Relaxed structures: R-3m KPrO2(10-14) on Fd-3m Si(110)

3 cells of KPrO2(10-14) on 4 of Si(110), with [20-2-1] along [1-10]; the film is strained by +2.4% and −0.7% in the plane and −0.5% along its normal. The learned potential PET-MAD placed the film on the substrate, for up to three pairs of terminations. DFT then relaxed up to 6 Å on each side of the interface, with the rest of the substrate held and the rest of the film rigid, and the same atoms of each slab alone.

The interface (8 H, 21 K, 42 O, 21 Pr and 96 Si atoms), relaxed in r2SCAN+rVV10:
188
Lattice="7.6806 0 0 0 10.862 0 0 0 56" pbc="T T F"
H 0.008 2.223 7.413
H 3.848 2.223 7.413
H 1.932 4.58 7.412
H 5.772 4.58 7.412
H 0.008 7.654 7.413
H 3.848 7.654 7.413
H 1.932 10.011 7.412
H 5.772 10.011 7.412
Si 1.927 0.02 8.628
Si 5.768 0.02 8.628
Si 0.008 1.355 8.629
Si 3.849 1.355 8.629
Si 1.927 5.451 8.628
Si 5.768 5.451 8.628
Si 0.008 6.786 8.629
Si 3.849 6.786 8.629
Si 0.006 2.723 10.529
Si 3.846 2.723 10.529
Si 1.927 4.077 10.527
Si 5.767 4.077 10.527
Si 0.006 8.154 10.529
Si 3.846 8.154 10.529
Si 1.927 9.508 10.527
Si 5.767 9.508 10.527
Si 1.922 0.004 12.442
Si 5.763 0.004 12.442
Si 0.004 1.359 12.441
Si 3.844 1.359 12.441
Si 1.922 5.435 12.442
Si 5.763 5.435 12.442
Si 0.004 6.79 12.441
Si 3.844 6.79 12.441
Si 0 2.716 14.356
Si 3.84 2.716 14.356
Si 1.92 4.073 14.356
Si 5.76 4.073 14.356
Si 0 8.146 14.356
Si 3.84 8.146 14.356
Si 1.92 9.504 14.356
Si 5.76 9.504 14.356
Si 1.92 0 16.276
Si 5.76 0 16.276
Si 0 1.358 16.276
Si 3.84 1.358 16.276
Si 1.92 5.431 16.276
Si 5.76 5.431 16.276
Si 0 6.789 16.276
Si 3.84 6.789 16.276
Si 0 2.716 18.196
Si 3.84 2.716 18.196
Si 1.92 4.073 18.196
Si 5.76 4.073 18.196
Si 0 8.146 18.196
Si 3.84 8.146 18.196
Si 1.92 9.504 18.196
Si 5.76 9.504 18.196
Si 1.92 0 20.116
Si 5.76 0 20.116
Si 0 1.358 20.116
Si 3.84 1.358 20.116
Si 1.92 5.431 20.116
Si 5.76 5.431 20.116
Si 0 6.789 20.116
Si 3.84 6.789 20.116
Si 0 2.716 22.036
Si 3.84 2.716 22.036
Si 1.92 4.073 22.036
Si 5.76 4.073 22.036
Si 0 8.146 22.036
Si 3.84 8.146 22.036
Si 1.92 9.504 22.036
Si 5.76 9.504 22.036
Si 1.92 0 23.956
Si 5.76 0 23.956
Si 0 1.358 23.956
Si 3.84 1.358 23.956
Si 1.92 5.431 23.956
Si 5.76 5.431 23.956
Si 0 6.789 23.956
Si 3.84 6.789 23.956
Si 3.84 2.744 25.829
Si 7.67 2.728 25.838
Si 1.913 4.073 25.875
Si 5.764 4.098 25.937
Si 0.006 8.136 25.911
Si 3.848 8.124 25.906
Si 1.924 9.507 25.895
Si 5.762 9.518 25.909
Si 3.765 1.41 27.746
Si 1.878 0.009 27.817
Si 5.72 0.116 27.819
Si 7.68 1.424 27.783
Si 0.042 6.709 27.838
Si 3.864 6.772 27.848
Si 1.951 5.317 27.864
Si 5.774 5.381 27.963
Si 0.112 3.188 29.319
Si 0.158 8.489 29.303
Si 5.663 9.235 29.346
Si 3.69 2.962 29.451
Si 3.744 8.008 29.831
Si 2.058 9.673 29.821
Si 5.712 3.954 30.057
Si 1.96 4.39 30.092
O 5.617 4.491 31.594
K 0.104 6.231 32.403
K 0.303 2.207 32.574
Pr 3.897 6.139 32.647
K 0.153 9.648 32.718
O 5.607 0.581 32.787
Pr 3.999 2.274 32.773
Pr 4.111 9.608 32.791
O 5.548 7.766 32.902
O 2.468 0.647 33.022
O 2.507 4.137 33.004
O 2.359 7.827 33.004
O 3.915 2.399 35.119
O 3.84 5.991 35.062
O 3.834 9.62 35.147
Pr 2.217 4.2 35.32
Pr 2.232 0.566 35.386
K 6.08 0.55 35.391
K 6.091 4.227 35.412
Pr 2.203 7.805 35.352
K 6.036 7.783 35.406
O 0.604 2.381 35.534
O 0.593 5.981 35.553
O 0.63 9.641 35.556
O 2.052 0.555 37.796
O 2.052 4.176 37.796
O 2.052 7.796 37.796
Pr 0.427 2.382 37.977
K 4.264 2.386 37.979
Pr 0.427 6.003 37.977
K 4.264 6.007 37.979
Pr 0.427 9.623 37.977
K 4.264 9.627 37.979
O 6.475 0.589 38.157
O 6.475 4.21 38.157
O 6.475 7.83 38.157
O 0.236 2.365 40.397
O 0.236 5.986 40.397
O 0.236 9.607 40.397
K 2.447 0.576 40.58
Pr 6.291 0.572 40.578
K 2.447 4.197 40.58
Pr 6.291 4.192 40.578
K 2.447 7.817 40.58
Pr 6.291 7.813 40.578
O 4.659 2.4 40.758
O 4.659 6.02 40.758
O 4.659 9.641 40.758
O 6.1 0.555 42.998
O 6.1 4.176 42.998
O 6.1 7.796 42.998
K 0.631 2.386 43.181
Pr 4.475 2.382 43.179
K 0.631 6.007 43.181
Pr 4.475 6.003 43.179
K 0.631 9.627 43.181
Pr 4.475 9.623 43.179
O 2.843 0.589 43.359
O 2.843 4.21 43.359
O 2.843 7.83 43.359
O 4.245 2.388 45.62
O 4.245 6.009 45.62
O 4.245 9.63 45.62
Pr 2.639 0.576 45.843
K 6.441 0.578 45.788
Pr 2.639 4.197 45.843
K 6.441 4.198 45.788
Pr 2.639 7.818 45.843
K 6.441 7.819 45.788
O 0.984 2.389 46.031
O 0.984 6.01 46.031
O 0.984 9.63 46.031
O 2.371 0.574 48.202
O 2.371 4.194 48.202
O 2.371 7.815 48.202
O 6.877 0.57 48.441
Pr 0.687 2.388 48.38
O 6.877 4.191 48.441
Pr 0.687 6.009 48.38
O 6.877 7.812 48.441
Pr 0.687 9.63 48.38
K 4.645 2.389 48.534
K 4.645 6.009 48.534
K 4.645 9.63 48.534

The strained slab of R-3m KPrO2(10-14) alone (21 K, 42 O and 21 Pr atoms), relaxed in r2SCAN+rVV10:
84
Lattice="7.6806 0 0 0 10.862 0 0 0 30.24" pbc="T T F"
K 0.135 2.294 7.21
K 0.135 5.915 7.21
K 0.137 9.537 7.21
O 5.574 0.485 7.314
O 5.573 4.105 7.314
O 5.574 7.725 7.314
Pr 4.073 2.295 7.425
Pr 4.073 5.916 7.425
Pr 4.073 9.537 7.425
O 2.396 0.484 7.524
O 2.396 4.105 7.524
O 2.396 7.726 7.524
O 3.807 2.295 9.719
O 3.807 5.915 9.719
O 3.807 9.536 9.719
Pr 2.14 0.484 9.889
K 6.036 0.488 9.946
Pr 2.14 4.105 9.888
K 6.036 4.109 9.946
Pr 2.14 7.725 9.888
K 6.035 7.729 9.947
O 0.554 2.294 10.092
O 0.554 5.915 10.092
O 0.554 9.535 10.092
O 1.983 0.471 12.342
O 1.983 4.092 12.342
O 1.983 7.713 12.342
Pr 0.358 2.299 12.524
K 4.194 2.303 12.526
Pr 0.358 5.919 12.524
K 4.194 5.923 12.526
Pr 0.358 9.54 12.524
K 4.194 9.544 12.526
O 6.406 0.506 12.704
O 6.406 4.126 12.704
O 6.406 7.747 12.704
O 0.167 2.282 14.944
O 0.167 5.902 14.944
O 0.167 9.523 14.944
K 2.378 0.492 15.127
Pr 6.222 0.488 15.125
K 2.378 4.113 15.127
Pr 6.222 4.109 15.125
K 2.378 7.734 15.127
Pr 6.222 7.729 15.125
O 4.59 2.316 15.305
O 4.59 5.937 15.305
O 4.59 9.557 15.305
O 6.031 0.471 17.545
O 6.031 4.092 17.545
O 6.031 7.713 17.545
K 0.562 2.303 17.728
Pr 4.406 2.299 17.726
K 0.562 5.923 17.728
Pr 4.406 5.919 17.726
K 0.562 9.544 17.728
Pr 4.406 9.54 17.726
O 2.774 0.506 17.906
O 2.774 4.126 17.906
O 2.774 7.747 17.906
O 4.176 2.305 20.167
O 4.176 5.925 20.167
O 4.176 9.546 20.167
K 6.372 0.494 20.334
K 6.372 4.115 20.334
K 6.372 7.735 20.334
Pr 2.57 0.493 20.39
Pr 2.57 4.114 20.39
Pr 2.57 7.734 20.39
O 0.915 2.306 20.577
O 0.915 5.926 20.577
O 0.915 9.547 20.577
O 2.302 0.49 22.749
O 2.302 4.111 22.749
O 2.302 7.731 22.749
Pr 0.618 2.305 22.927
Pr 0.618 5.925 22.927
Pr 0.618 9.546 22.927
O 6.808 0.487 22.987
O 6.808 4.108 22.987
O 6.808 7.728 22.987
K 4.576 2.305 23.081
K 4.576 5.926 23.081
K 4.576 9.546 23.081
